Relaxed crystal structures

SrCd4 (I4/mmm), relaxed in r2SCAN:
{"group": "I4/mmm", "cell": {"a": 6.955, "c": 5.293}, "sites": [["Sr", "2a", 0, 0, 0], ["Cd", "8j", 0.2002, 0.5, 0]]}

SrCdPb (Pnma), relaxed in r2SCAN:
{"group": "Pnma", "cell": {"a": 8.233, "b": 5.003, "c": 8.877}, "sites": [["Sr", "4c", 0.0059, 0.25, 0.7022], ["Cd", "4c", 0.1649, 0.25, 0.0783], ["Pb", "4c", 0.28, 0.25, 0.4022]]}

SrCd2 (P6/mmm), relaxed in r2SCAN:
{"group": "P6/mmm", "cell": {"a": 5.04, "c": 4.038}, "sites": [["Sr", "1a", 0, 0, 0], ["Cd", "2d", "1/3", "2/3", 0.5]]}

SrHgCd (P63/mmc), relaxed in r2SCAN:
{"group": "P6_3/mmc", "cell": {"a": 5.011, "c": 7.974}, "sites": [["Sr", "2a", 0, 0, 0], ["Cd", "2c", "1/3", "2/3", 0.25], ["Hg", "2d", "1/3", "2/3", 0.75]]}

KSrCd4 (Imm2), relaxed in r2SCAN:
{"group": "Imm2", "cell": {"a": 5.143, "b": 8.322, "c": 8.365}, "sites": [["Sr", "2a", 0, 0, 0.548], ["K", "2b", 0, 0.5, 0.4346], ["Cd", "4d", 0, 0.1863, 0.1583], ["Cd", "4d", 0, 0.3205, 0.8304]]}

CsSrCd4 (Imm2), relaxed in r2SCAN:
{"group": "Imm2", "cell": {"a": 5.267, "b": 8.586, "c": 8.657}, "sites": [["Sr", "2a", 0, 0, 0.548], ["Cs", "2b", 0, 0.5, 0.4418], ["Cd", "4d", 0, 0.1907, 0.1721], ["Cd", "4d", 0, 0.3243, 0.8411]]}

RbSrCd4 (Imm2), relaxed in r2SCAN:
{"group": "Imm2", "cell": {"a": 5.206, "b": 8.438, "c": 8.485}, "sites": [["Sr", "2a", 0, 0, 0.548], ["Rb", "2b", 0, 0.5, 0.4374], ["Cd", "4d", 0, 0.1875, 0.165], ["Cd", "4d", 0, 0.3217, 0.8353]]}

RbSrCd4 (Pmma), relaxed in r2SCAN:
{"group": "Pmma", "cell": {"a": 5.171, "b": 8.535, "c": 8.48}, "sites": [["Sr", "2e", 0.25, 0, 0.3035], ["Rb", "2f", 0.25, 0.5, 0.1822], ["Cd", "4k", 0.25, 0.1715, 0.9123], ["Cd", "4k", 0.25, 0.3061, 0.5853]]}

RbBaSrCd6 (Imm2), relaxed in r2SCAN:
{"group": "Imm2", "cell": {"a": 5.245, "b": 8.436, "c": 25.521}, "sites": [["Sr", "2a", 0, 0, 0.1827], ["Ba", "2a", 0, 0, 0.5205], ["Rb", "2a", 0, 0, 0.8546], ["Rb", "2b", 0, 0.5, 0.1461], ["Sr", "2b", 0, 0.5, 0.4843], ["Ba", "2b", 0, 0.5, 0.8164], ["Cd", "4d", 0, 0.1757, 0.0543], ["Cd", "4d", 0, 0.1811, 0.3916], ["Cd", "4d", 0, 0.1864, 0.7205], ["Cd", "4d", 0, 0.3099, 0.2781], ["Cd", "4d", 0, 0.3256, 0.6127], ["Cd", "4d", 0, 0.317, 0.9485]]}
